Relaxed structures: Fm-3m Cu(111) on I-42d AgAlS2(101)

12 cells of Cu(111) on 2 of AgAlS2(101), with [2-31] along [11-1]; the film is strained by +4.0% and −2.6% in the plane and −0.2% along its normal. The learned potential PET-MAD placed the film on the substrate, for up to three pairs of terminations. DFT then relaxed up to 6 Å on each side of the interface, with the rest of the substrate held and the rest of the film rigid, and the same atoms of each slab alone.

The interface (Ag16Al16Cu72S32), relaxed in r2SCAN+rVV10:
136
Lattice="-2.8537 5.8781 0 -8.5612 -5.8781 0 0 0 44.8" pbc="T T F"
S -7.201 0.353 7.112
S -1.493 0.353 7.112
S -10.184 -1.905 7.913
S -4.476 -1.905 7.913
Al -8.199 1.971 8.128
Al -2.491 1.971 8.128
Al -5.731 -0.205 8.663
Al -2.877 5.673 8.663
S -7.246 -4.277 9.184
S -4.392 1.601 9.184
Ag -8.697 -2.293 9.923
Ag -5.843 3.585 9.923
S -6.87 -0.624 10.591
S -1.163 -0.624 10.591
Ag -8.556 1.194 11.172
Ag -2.849 1.194 11.172
S -9.988 -2.743 12.061
S -4.281 -2.743 12.061
Al -5.707 -1.049 12.465
Al -2.854 4.829 12.465
S -10.24 0.767 13.088
S -4.532 0.767 13.088
Al -8.561 -3.296 13.712
Al -5.708 2.583 13.712
S -7.134 -1.602 14.116
S -4.281 4.276 14.116
Ag -8.561 0.336 14.96
Ag -2.854 0.336 14.96
S -6.883 2.152 15.583
S -1.175 2.152 15.583
Ag -5.707 -1.91 16.207
Ag -2.854 3.968 16.207
S -9.988 0.028 17.051
S -4.281 0.028 17.051
Al -8.561 -4.156 17.454
Al -5.707 1.722 17.454
S -7.386 -2.34 18.078
S -4.532 3.538 18.078
Al -8.561 -0.525 18.702
Al -2.854 -0.525 18.702
S -7.134 1.169 19.106
S -1.427 1.169 19.106
Ag -5.707 -2.771 19.949
Ag -2.854 3.107 19.949
S -9.736 -0.955 20.573
S -4.029 -0.955 20.573
Ag -8.662 -5.114 21.229
Ag -5.758 0.817 21.209
S -7.181 -3.184 21.989
S -4.28 2.725 22.06
Al -2.88 -1.459 22.431
Al -8.557 -1.443 22.424
S -7.327 0.338 23.144
S -1.659 0.308 23.163
Al -5.786 -3.77 23.675
Al -2.804 2.191 23.701
S -4.524 -1.894 23.917
S -10.028 -1.907 24.06
Ag -0.486 -0.263 25.393
Ag -5.895 0.101 25.367
S -6.931 -4.329 25.537
Ag -7.931 -1.801 25.547
Ag -5.597 3.862 25.567
S -3.824 1.781 25.668
Cu -8.922 0.014 27.413
Cu -6.346 -3.386 27.545
Cu -2.295 1.946 27.528
Cu -8.495 -4.863 27.602
Cu -2.025 -0.495 27.612
Cu -4.438 0.437 27.578
Cu -6.796 1.481 27.574
Cu -2.541 4.434 27.624
Cu -4.245 -1.97 27.677
Cu -6.612 -0.961 27.666
Cu -4.635 2.939 27.683
Cu -8.822 -2.432 27.791
Cu -3.493 -0.653 29.636
Cu -10.351 -0.161 29.597
Cu -5.857 0.325 29.634
Cu -1.344 0.826 29.611
Cu -8.259 1.307 29.579
Cu -3.731 1.771 29.64
Cu -6.119 2.758 29.641
Cu -7.763 -3.6 29.658
Cu -5.673 -2.143 29.651
Cu -8.032 -1.118 29.668
Cu -1.673 3.245 29.672
Cu -3.983 4.239 29.681
Cu -9.214 -3.778 31.681
Cu -7.084 -2.31 31.693
Cu -9.464 -1.338 31.684
Cu -4.933 -0.849 31.676
Cu -7.302 0.148 31.667
Cu -2.776 0.626 31.675
Cu -9.676 1.115 31.677
Cu -5.167 1.604 31.685
Cu -7.549 2.583 31.675
Cu -3.045 3.067 31.706
Cu -5.427 4.053 31.684
Cu -3.253 5.533 31.663
Cu -8.259 -4.939 33.722
Cu -6.119 -3.469 33.722
Cu -8.497 -2.489 33.722
Cu -3.978 -2 33.722
Cu -6.357 -1.02 33.722
Cu -1.838 -0.53 33.722
Cu -8.735 -0.04 33.722
Cu -4.216 0.45 33.722
Cu -6.594 1.429 33.722
Cu -2.076 1.919 33.722
Cu -4.454 2.899 33.722
Cu -2.314 4.368 33.722
Cu -7.563 -3.634 35.745
Cu -9.941 -2.654 35.745
Cu -5.423 -2.164 35.745
Cu -7.801 -1.185 35.745
Cu -3.283 -0.695 35.745
Cu -10.179 -0.205 35.745
Cu -5.661 0.285 35.745
Cu -1.142 0.775 35.745
Cu -8.039 1.265 35.745
Cu -3.52 1.754 35.745
Cu -5.898 2.734 35.745
Cu -3.758 4.204 35.745
Cu -9.014 -3.803 37.758
Cu -6.874 -2.333 37.758
Cu -9.252 -1.353 37.758
Cu -4.733 -0.863 37.758
Cu -7.112 0.116 37.758
Cu -2.593 0.606 37.758
Cu -9.49 1.096 37.758
Cu -4.971 1.586 37.758
Cu -7.349 2.565 37.758
Cu -2.831 3.055 37.758
Cu -5.209 4.035 37.758
Cu -3.069 5.504 37.758

The strained slab of Fm-3m Cu(111) alone (Cu72), relaxed in r2SCAN+rVV10:
72
Lattice="-2.8537 5.8781 0 -8.5612 -5.8781 0 0 0 24" pbc="T T F"
Cu -8.469 -4.912 6.953
Cu -6.331 -3.44 6.953
Cu -8.711 -2.461 6.954
Cu -4.192 -1.971 6.953
Cu -6.57 -0.992 6.953
Cu -2.051 -0.504 6.953
Cu -8.949 -0.014 6.952
Cu -4.427 0.477 6.952
Cu -6.807 1.456 6.953
Cu -2.286 1.946 6.951
Cu -4.667 2.925 6.954
Cu -2.53 4.395 6.954
Cu -7.775 -3.611 8.968
Cu -5.634 -2.142 8.969
Cu -8.011 -1.162 8.968
Cu -3.494 -0.673 8.969
Cu -10.389 -0.182 8.967
Cu -5.87 0.308 8.966
Cu -1.354 0.797 8.967
Cu -8.249 1.287 8.967
Cu -3.73 1.778 8.966
Cu -6.11 2.757 8.968
Cu -1.593 3.246 8.969
Cu -3.97 4.226 8.97
Cu -9.215 -3.783 10.991
Cu -7.075 -2.313 10.992
Cu -9.452 -1.334 10.991
Cu -4.934 -0.843 10.991
Cu -7.31 0.137 10.989
Cu -2.793 0.625 10.99
Cu -9.689 1.116 10.99
Cu -5.171 1.606 10.989
Cu -7.55 2.586 10.991
Cu -3.033 3.074 10.992
Cu -5.411 4.055 10.992
Cu -3.268 5.525 10.991
Cu -8.277 -4.933 13.012
Cu -6.137 -3.464 13.012
Cu -8.515 -2.484 13.012
Cu -3.997 -1.994 13.012
Cu -6.375 -1.015 13.012
Cu -1.856 -0.525 13.012
Cu -8.753 -0.035 13.012
Cu -4.234 0.455 13.012
Cu -6.613 1.435 13.012
Cu -2.094 1.925 13.012
Cu -4.472 2.904 13.012
Cu -2.332 4.374 13.012
Cu -7.581 -3.628 15.035
Cu -9.959 -2.649 15.035
Cu -5.441 -2.159 15.035
Cu -7.819 -1.179 15.035
Cu -3.301 -0.689 15.035
Cu -10.197 -0.199 15.035
Cu -5.679 0.29 15.035
Cu -1.16 0.78 15.035
Cu -8.057 1.27 15.035
Cu -3.538 1.76 15.035
Cu -5.917 2.74 15.035
Cu -3.776 4.209 15.035
Cu -9.032 -3.797 17.049
Cu -6.892 -2.328 17.049
Cu -9.27 -1.348 17.049
Cu -4.752 -0.858 17.049
Cu -7.13 0.122 17.049
Cu -2.611 0.612 17.049
Cu -9.508 1.101 17.049
Cu -4.989 1.591 17.049
Cu -7.368 2.571 17.049
Cu -2.849 3.061 17.049
Cu -5.227 4.04 17.049
Cu -3.087 5.51 17.049

The interface (Ag16Al16Cu72S32), relaxed in r2SCAN+rVV10:
136
Lattice="-2.8537 5.8781 0 -8.5612 -5.8781 0 0 0 44.8" pbc="T T F"
S -6.558 -3.302 7.138
S -3.704 2.576 7.138
Ag -8.363 -4.724 7.615
Ag -5.509 1.154 7.615
Ag -8.263 -1.991 8.396
Ag -5.409 3.887 8.396
S -7.259 0.287 8.944
S -1.552 0.287 8.944
Al -5.784 -3.77 9.156
Al -2.93 2.108 9.156
S -10.261 -1.993 9.882
S -4.554 -1.993 9.882
Al -5.703 -0.16 10.534
Al -2.849 5.718 10.534
S -7.127 -4.343 10.92
S -4.273 1.535 10.92
Ag -8.582 -2.425 11.757
Ag -5.729 3.453 11.757
S -6.883 -0.619 12.392
S -1.175 -0.619 12.392
Ag -8.561 1.197 13.016
Ag -2.854 1.197 13.016
S -9.988 -2.743 13.859
S -4.281 -2.743 13.859
Al -5.707 -1.049 14.263
Al -2.854 4.829 14.263
S -10.24 0.767 14.887
S -4.532 0.767 14.887
Al -8.561 -3.296 15.511
Al -5.708 2.583 15.511
S -7.134 -1.602 15.914
S -4.281 4.276 15.914
Ag -8.561 0.336 16.758
Ag -2.854 0.336 16.758
S -6.883 2.152 17.382
S -1.175 2.152 17.382
Ag -5.707 -1.91 18.005
Ag -2.854 3.968 18.005
S -9.988 0.028 18.849
S -4.281 0.028 18.849
Al -8.561 -4.156 19.253
Al -5.707 1.722 19.253
S -7.386 -2.34 19.877
S -4.532 3.538 19.877
Al -8.561 -0.525 20.5
Al -2.854 -0.525 20.5
S -7.128 1.161 20.916
S -1.422 1.16 20.916
Ag -2.793 3.152 21.722
Ag -5.693 -2.769 21.753
S -4.07 -0.912 22.343
S -9.714 -0.914 22.384
Ag -8.757 -5.193 23.092
Ag -5.892 0.775 23.114
S -7.242 -3.23 23.729
S -4.336 2.719 23.704
Al -8.528 -1.457 24.226
Al -2.855 -1.441 24.15
S -1.793 0.354 25.015
S -7.388 0.299 25.078
Al -5.989 -3.788 25.52
Al -3.173 2.141 25.55
S -4.423 -2.078 25.643
S -10.234 -1.837 25.683
Cu -6.63 0.032 27.436
Cu -2.009 0.462 27.442
Cu -11.059 -0.489 27.512
Cu -8.364 -3.911 27.575
Cu -6.359 -2.458 27.648
Cu -8.704 -1.484 27.562
Cu -4.222 -0.927 27.577
Cu -4.368 1.508 27.612
Cu -6.72 2.499 27.581
Cu -4.602 3.902 27.615
Cu -8.98 1.006 27.682
Cu -2.232 2.902 27.701
Cu -0.606 0.666 29.525
Cu -4.876 -2.251 29.635
Cu -7.277 -1.251 29.562
Cu -2.752 -0.79 29.561
Cu -9.655 -0.317 29.62
Cu -5.154 0.187 29.551
Cu -7.474 1.192 29.592
Cu -2.951 1.634 29.641
Cu -5.355 2.64 29.644
Cu -3.208 4.112 29.637
Cu -7.014 -3.718 29.693
Cu -9.365 -2.762 29.654
Cu -7.751 -5.02 31.649
Cu -5.84 -1.09 31.641
Cu -1.319 -0.602 31.636
Cu -8.201 -0.11 31.639
Cu -3.701 0.367 31.632
Cu -5.574 -3.544 31.673
Cu -7.958 -2.553 31.672
Cu -3.443 -2.068 31.663
Cu -10.339 -1.59 31.669
Cu -6.06 1.346 31.654
Cu -1.534 1.831 31.665
Cu -3.919 2.815 31.658
Cu -8.68 -3.862 33.696
Cu -6.54 -2.393 33.696
Cu -8.918 -1.413 33.696
Cu -4.399 -0.923 33.696
Cu -6.778 0.056 33.696
Cu -2.259 0.546 33.696
Cu -9.156 1.036 33.696
Cu -4.637 1.526 33.696
Cu -7.016 2.506 33.696
Cu -2.497 2.996 33.696
Cu -4.875 3.975 33.696
Cu -2.735 5.445 33.696
Cu -7.236 -3.698 35.719
Cu -9.614 -2.718 35.719
Cu -5.096 -2.228 35.719
Cu -7.474 -1.248 35.719
Cu -2.955 -0.758 35.719
Cu -9.852 -0.269 35.719
Cu -5.333 0.221 35.719
Cu -0.815 0.711 35.719
Cu -7.711 1.201 35.719
Cu -3.193 1.691 35.719
Cu -5.571 2.67 35.719
Cu -3.431 4.14 35.719
Cu -7.925 -4.998 37.733
Cu -5.785 -3.529 37.733
Cu -8.163 -2.549 37.733
Cu -3.645 -2.059 37.733
Cu -10.541 -1.57 37.733
Cu -6.023 -1.08 37.733
Cu -1.504 -0.59 37.733
Cu -8.401 -0.1 37.733
Cu -3.882 0.39 37.733
Cu -6.26 1.37 37.733
Cu -1.742 1.859 37.733
Cu -4.12 2.839 37.733
